Relaxed point defects in Ba2AlNbO6 (Fm-3m)

Each is one defect in a periodic cell, named by the atoms that it adds and removes. Nearby atoms may have rearranged, and its site needn't be the most stable one. Unless it was free, the lattice is the bulk crystal's, which may come from another functional.

One O vacancy (Al8Ba16Nb8O47), relaxed in r2SCAN:
79
Lattice="7.9757 0 -7.9757 -7.9757 -7.9757 0 0 7.9757 -7.9757" pbc="T T T"
O -0.023 0 -13.982
Ba 1.992 1.979 -13.972
O 3.984 3.986 -13.978
Ba 5.973 5.976 -13.952
O -0.003 -2.014 -11.966
O -2.026 0 -11.951
Nb 0.002 0 -11.966
O 2.016 0 -11.975
Al 3.984 0 -11.962
O -0.003 2.014 -11.966
O 3.984 1.974 -11.966
O 1.971 3.988 -11.964
Nb 3.977 3.988 -11.964
O 5.998 3.988 -11.964
O 3.984 6.002 -11.961
O -0.003 -3.99 -9.989
Ba -1.983 -2.004 -9.98
Ba 1.991 -1.999 -9.975
O -3.999 0 -9.969
O 0.014 0 -9.958
O 3.979 0 -9.988
Ba -1.983 2.004 -9.98
Ba 1.991 1.999 -9.975
Ba 5.973 2 -9.976
O -0.003 3.99 -9.989
Ba 1.992 5.997 -9.955
O 3.984 3.99 -9.95
O -0.023 -6.007 -7.976
O -2.026 -3.976 -7.976
Nb 0.002 -3.991 -7.976
O 2.016 -3.999 -7.976
Al 3.984 -3.986 -7.976
O -3.999 -1.993 -7.976
O 0.014 -1.982 -7.976
O 3.979 -2.012 -7.976
Nb -3.905 0 -7.976
O -1.897 0 -7.976
Al 0.025 0 -7.976
O 1.969 0 -7.976
Nb 3.971 0 -7.976
O 5.982 0 -7.976
Al 7.886 0 -7.976
O -3.999 1.993 -7.976
O 0.014 1.982 -7.976
O 3.979 2.012 -7.976
O -2.026 3.976 -7.976
Nb 0.002 3.991 -7.976
O 2.016 3.999 -7.976
Al 3.984 3.986 -7.976
O -0.023 6.007 -7.976
Ba -2.003 -5.976 -5.976
O -3.992 -3.986 -6.002
O -0.003 -3.99 -5.962
Ba -5.984 -1.979 -5.997
Ba -1.983 -2.004 -5.972
Ba 1.991 -1.999 -5.977
O -3.999 0 -5.982
O 0.014 0 -5.994
O 3.979 0 -5.964
Ba -1.983 2.004 -5.972
Ba 1.991 1.999 -5.977
O -0.003 3.99 -5.962
O -3.992 -6.002 -3.986
O -6.005 -3.988 -3.988
Nb -3.999 -3.988 -3.988
O -1.978 -3.988 -3.988
Al 0 -3.988 -3.988
O -3.992 -1.974 -3.99
O -0.003 -2.014 -3.985
O -2.026 0 -4
Nb 0.002 0 -3.985
O 2.016 0 -3.977
Al 3.984 0 -3.99
O -0.003 2.014 -3.985
Al 0 3.988 -3.988
Ba -5.984 -5.997 -1.979
O -3.992 -3.99 -1.974
Ba -2.003 -2 -2
O -0.023 0 -1.969
